Relaxed point defects in CdZn2F6 (P42/mnm)

Each is one defect in a periodic cell, named by the atoms that it adds and removes. Nearby atoms may have rearranged, and its site needn't be the most stable one. Unless it was free, the lattice is the bulk crystal's, which may come from another functional.

Al in place of one Zn atom (AlCd8F48Zn15, charge +1), loosely relaxed in r2SCAN:
72
Lattice="9.7002 0 0 0 9.7002 0 0 0 9.7074" pbc="T T T"
F 1.525 1.523 0.015
F 6.464 1.491 0.034
F 8.205 3.242 0.033
Cd 0.001 4.851 0.008
F 1.496 6.459 0.034
F 3.243 8.204 0.033
F 8.167 8.166 0.015
Cd 4.853 9.698 0.008
Zn 2.413 2.411 1.617
Zn 7.266 2.434 1.642
Zn 2.432 7.269 1.643
Zn 7.273 7.271 1.612
F 5.835 3.861 1.745
F 3.86 5.838 1.747
F 3.816 0.976 1.759
F 0.976 3.814 1.76
F 8.722 5.886 1.76
F 5.887 8.72 1.762
F 8.798 0.902 1.925
F 0.902 8.797 1.926
F 6.294 1.428 3.105
F 3.388 3.389 3.093
F 8.27 3.409 3.104
F 1.429 6.293 3.106
F 6.305 6.303 3.095
F 3.409 8.271 3.105
Zn 4.852 0 3.232
Al 9.699 0 3.228
F 1.297 1.293 3.164
Zn 4.844 4.845 3.224
Zn 0 4.85 3.232
F 8.406 8.405 3.167
F 8.866 0.837 4.631
F 0.839 8.864 4.631
F 3.957 0.867 4.85
F 0.867 3.955 4.85
F 5.722 3.972 4.845
F 3.976 5.719 4.848
F 8.833 5.743 4.85
Cd 7.262 7.262 4.848
F 5.743 8.831 4.85
Cd 2.437 2.436 4.851
Cd 7.273 2.429 4.854
Cd 2.432 7.27 4.856
Zn 4.851 -0.001 6.485
F 1.405 1.402 6.55
Zn 0.002 4.849 6.484
Zn 4.852 4.842 6.491
F 8.295 8.292 6.547
Zn 0.003 9.693 6.453
F 6.308 1.413 6.586
F 3.416 3.414 6.607
F 8.286 3.394 6.588
F 1.415 6.307 6.586
F 6.283 6.278 6.601
F 3.393 8.287 6.588
F 8.716 0.982 7.934
F 0.985 8.712 7.94
F 3.85 0.991 7.968
F 0.993 3.848 7.968
F 5.859 3.837 7.972
F 3.842 5.857 7.967
F 8.709 5.85 7.966
F 5.852 8.706 7.966
Zn 2.412 2.41 8.073
Zn 7.286 2.413 8.089
Zn 2.418 7.282 8.09
Zn 7.284 7.281 8.068
F 3.289 3.29 9.7
Cd 4.845 4.847 9.698
F 6.403 6.402 9.694
Cd 9.692 9.696 9.686

Al in place of one Zn atom (AlCd8F48Zn15, charge -1), loosely relaxed in r2SCAN:
72
Lattice="9.7002 0 0 0 9.7002 0 0 0 9.7074" pbc="T T T"
Cd 4.852 0.001 0.043
F 6.424 1.561 0.028
F 8.145 3.299 0.036
F 3.286 3.353 0.018
Cd 0.009 4.863 0.042
F 1.582 6.403 0.027
F 6.364 6.426 0.022
F 3.312 8.124 0.027
F 1.706 1.473 0.113
Cd 4.832 4.884 0.094
F 8.246 8 0.115
Zn 2.454 2.419 1.654
Zn 7.249 2.453 1.688
Zn 2.384 7.325 1.685
Zn 7.299 7.253 1.66
F 3.898 0.995 1.814
F 0.99 3.826 1.786
F 5.815 3.884 1.823
F 8.72 5.814 1.815
F 3.843 5.862 1.828
F 5.89 8.722 1.788
F 0.902 8.812 1.804
F 8.768 0.937 1.865
F 1.335 1.313 3.077
F 8.23 3.442 3.146
F 8.402 8.372 3.078
Al 0.022 9.69 3.125
F 6.265 1.479 3.152
F 3.37 3.39 3.172
F 1.473 6.271 3.158
F 6.317 6.333 3.169
F 3.439 8.238 3.155
Zn 0.028 4.832 3.28
Zn 4.821 4.881 3.305
Zn 4.876 9.679 3.28
F 8.858 0.847 4.385
F 0.879 8.841 4.405
F 3.827 0.707 4.859
Cd 2.391 2.36 4.887
F 0.717 3.783 4.867
F 5.742 3.971 4.85
F 3.963 5.754 4.891
F 9.008 5.891 4.856
Cd 7.342 7.314 4.886
F 5.92 8.985 4.868
Cd 7.352 2.364 4.963
Cd 2.359 7.353 5.002
Zn 4.877 0.009 6.514
Zn 0.005 4.839 6.508
Zn 4.882 4.827 6.489
F 1.446 1.392 6.611
F 5.869 1.703 6.575
F 3.4 3.393 6.631
F 8.002 3.865 6.567
F 1.674 5.878 6.574
F 6.318 6.312 6.637
F 3.822 8.047 6.582
F 8.305 8.275 6.606
F 8.314 1.432 6.831
F 1.366 8.33 7.019
Zn 9.682 0.024 7.06
F 3.761 0.874 8.023
Zn 7.216 2.516 8.047
F 0.858 3.703 8.035
F 3.916 5.796 8.017
F 8.849 5.959 8.018
F 6.009 8.85 8.038
Zn 2.401 2.38 8.128
F 5.803 3.905 8.068
Zn 2.523 7.181 8.071
Zn 7.337 7.31 8.13
Cd 9.434 0.275 9.507

Al in place of one Zn atom (AlCd8F48Zn15, charge +1), loosely relaxed in HSE06:
72
Lattice="9.7002 0 0 0 9.7002 0 0 0 9.7074" pbc="T T T"
F 1.53 1.528 0.015
F 6.471 1.487 0.029
F 8.208 3.233 0.029
Cd 0.001 4.848 0.01
F 1.492 6.466 0.029
F 3.236 8.206 0.029
F 8.162 8.161 0.014
Cd 4.851 9.698 0.01
Zn 2.418 2.417 1.616
Zn 7.268 2.432 1.641
Zn 2.431 7.27 1.641
Zn 7.272 7.27 1.614
F 5.837 3.859 1.742
F 3.86 5.838 1.742
F 3.815 0.976 1.756
F 0.976 3.812 1.758
F 8.722 5.886 1.756
F 5.887 8.72 1.758
F 8.801 0.9 1.924
F 0.9 8.799 1.922
F 6.295 1.429 3.109
F 3.389 3.389 3.101
F 8.27 3.407 3.108
F 1.43 6.294 3.109
F 6.306 6.304 3.101
F 3.407 8.271 3.109
Zn 4.851 0 3.233
F 1.294 1.293 3.172
Zn 4.846 4.846 3.225
Zn 0.001 4.851 3.233
F 8.407 8.406 3.176
Al 0 9.698 3.22
F 8.872 0.83 4.625
F 0.832 8.87 4.627
F 5.72 3.973 4.846
F 3.976 5.718 4.847
Cd 7.264 7.262 4.848
F 3.958 0.868 4.851
Cd 2.436 2.435 4.852
Cd 7.274 2.428 4.853
F 0.868 3.956 4.85
F 8.833 5.741 4.85
Cd 2.431 7.27 4.851
F 5.742 8.832 4.85
Zn 4.851 0 6.482
F 1.406 1.402 6.55
Zn 0.001 4.849 6.482
Zn 4.851 4.845 6.487
F 8.295 8.292 6.549
Zn 0.002 9.696 6.457
F 6.312 1.411 6.58
F 3.416 3.414 6.6
F 8.288 3.389 6.581
F 1.412 6.311 6.581
F 6.284 6.279 6.596
F 3.389 8.289 6.581
F 8.716 0.982 7.941
F 0.984 8.713 7.944
F 3.852 0.991 7.973
F 0.992 3.849 7.971
F 5.857 3.839 7.975
F 8.709 5.849 7.971
F 3.842 5.856 7.971
F 5.851 8.706 7.97
Zn 2.417 2.414 8.075
Zn 7.284 2.416 8.086
Zn 2.419 7.281 8.086
Zn 7.279 7.276 8.072
F 3.29 3.291 9.702
Cd 4.843 4.845 9.701
F 6.402 6.401 9.699
Cd 9.695 9.697 9.7

Al in place of one Zn atom (AlCd8F48Zn15, charge -1), loosely relaxed in HSE06:
72
Lattice="9.7002 0 0 0 9.7002 0 0 0 9.7074" pbc="T T T"
Cd 4.852 0.002 0.047
F 6.417 1.573 0.028
F 8.132 3.302 0.028
F 3.281 3.358 0.016
Cd 0.009 4.86 0.045
F 1.582 6.406 0.028
F 6.359 6.427 0.018
F 3.309 8.128 0.03
F 1.732 1.477 0.121
Cd 4.83 4.883 0.093
F 8.239 7.976 0.12
Zn 2.458 2.422 1.664
Zn 7.257 2.449 1.691
Zn 2.377 7.334 1.689
Zn 7.293 7.254 1.665
F 3.909 1.004 1.813
F 0.992 3.829 1.784
F 5.818 3.885 1.819
F 8.711 5.805 1.814
F 3.842 5.867 1.827
F 5.886 8.722 1.787
F 0.901 8.81 1.815
F 8.766 0.942 1.876
F 1.336 1.314 3.086
F 8.4 8.368 3.089
Al 0.018 9.691 3.121
F 6.264 1.483 3.158
F 3.373 3.395 3.182
F 8.229 3.447 3.153
F 1.475 6.269 3.16
F 6.318 6.333 3.179
F 3.443 8.239 3.159
Zn 0.028 4.833 3.278
Zn 4.827 4.881 3.305
Zn 4.877 9.684 3.278
F 8.858 0.846 4.383
F 0.874 8.841 4.401
F 3.826 0.709 4.859
Cd 2.391 2.36 4.888
F 0.725 3.788 4.864
F 5.736 3.972 4.856
F 3.966 5.752 4.887
F 9.007 5.889 4.857
Cd 7.345 7.311 4.89
F 5.917 8.978 4.865
Cd 7.355 2.361 4.958
Cd 2.357 7.355 4.993
Zn 4.878 0.005 6.511
Zn 0.008 4.836 6.508
Zn 4.876 4.832 6.492
F 1.452 1.4 6.596
F 5.872 1.7 6.557
F 3.399 3.393 6.628
F 8.002 3.859 6.555
F 1.673 5.887 6.567
F 6.317 6.31 6.632
F 3.815 8.045 6.57
F 8.3 8.269 6.591
F 8.304 1.442 6.813
F 1.375 8.321 7.008
Zn 9.682 0.026 7.069
F 3.775 0.871 8.026
Zn 7.216 2.504 8.042
F 0.863 3.711 8.039
F 3.913 5.8 8.024
F 8.846 5.943 8.023
F 5.996 8.843 8.041
Zn 2.4 2.371 8.125
F 5.806 3.902 8.066
Zn 2.52 7.191 8.074
Zn 7.341 7.313 8.125
Cd 9.45 0.26 9.531

Al in place of one Zn atom (AlCd8F48Zn15, atomic moments summing to 0.5 μB), relaxed in HSE06:
72
Lattice="9.7002 0 0 0 9.7002 0 0 0 9.7074" pbc="T T T"
F 1.529 1.526 0.016
F 6.469 1.48 0.03
F 8.213 3.236 0.03
Cd 0 4.849 0.007
F 1.485 6.464 0.031
F 3.237 8.212 0.03
F 8.167 8.166 0.015
Cd 4.852 9.697 0.008
Zn 2.421 2.42 1.613
Zn 7.273 2.425 1.638
Zn 2.426 7.273 1.638
Zn 7.273 7.271 1.611
F 5.842 3.852 1.74
F 3.854 5.843 1.745
F 3.812 0.979 1.762
F 0.979 3.809 1.76
F 8.72 5.889 1.763
F 5.89 8.718 1.762
F 8.802 0.897 1.931
F 0.899 8.801 1.929
F 6.294 1.425 3.108
F 3.395 3.395 3.099
F 8.273 3.407 3.106
F 1.426 6.293 3.108
F 6.302 6.3 3.099
F 3.407 8.274 3.107
Zn 4.85 0 3.235
F 1.291 1.288 3.169
Zn 0 4.85 3.235
Zn 4.848 4.846 3.224
F 8.411 8.41 3.173
Al 0 9.699 3.228
F 8.869 0.833 4.624
F 0.836 8.866 4.623
F 0.87 3.954 4.849
F 5.724 3.971 4.844
F 3.975 5.721 4.848
F 5.743 8.828 4.849
F 3.956 0.87 4.852
Cd 2.438 2.438 4.854
Cd 7.273 2.428 4.856
F 8.829 5.743 4.852
Cd 2.432 7.269 4.857
Cd 7.26 7.26 4.853
F 1.406 1.403 6.549
Zn 0 4.849 6.483
Zn 4.851 4.846 6.486
F 8.294 8.293 6.548
Zn 0.001 9.697 6.454
Zn 4.85 9.699 6.482
F 6.307 1.409 6.582
F 3.42 3.418 6.603
F 8.289 3.393 6.583
F 1.411 6.306 6.582
F 6.28 6.276 6.6
F 3.393 8.289 6.583
F 8.712 0.987 7.933
F 0.988 8.709 7.933
F 3.85 0.996 7.971
F 0.997 3.847 7.968
F 5.86 3.835 7.971
F 8.703 5.85 7.97
F 3.838 5.86 7.971
F 5.851 8.7 7.966
Zn 2.415 2.413 8.076
Zn 7.284 2.415 8.089
Zn 2.417 7.282 8.09
Zn 7.282 7.279 8.075
F 3.295 3.296 9.701
Cd 4.847 4.848 9.698
F 6.399 6.398 9.699
Cd 9.695 9.697 9.68
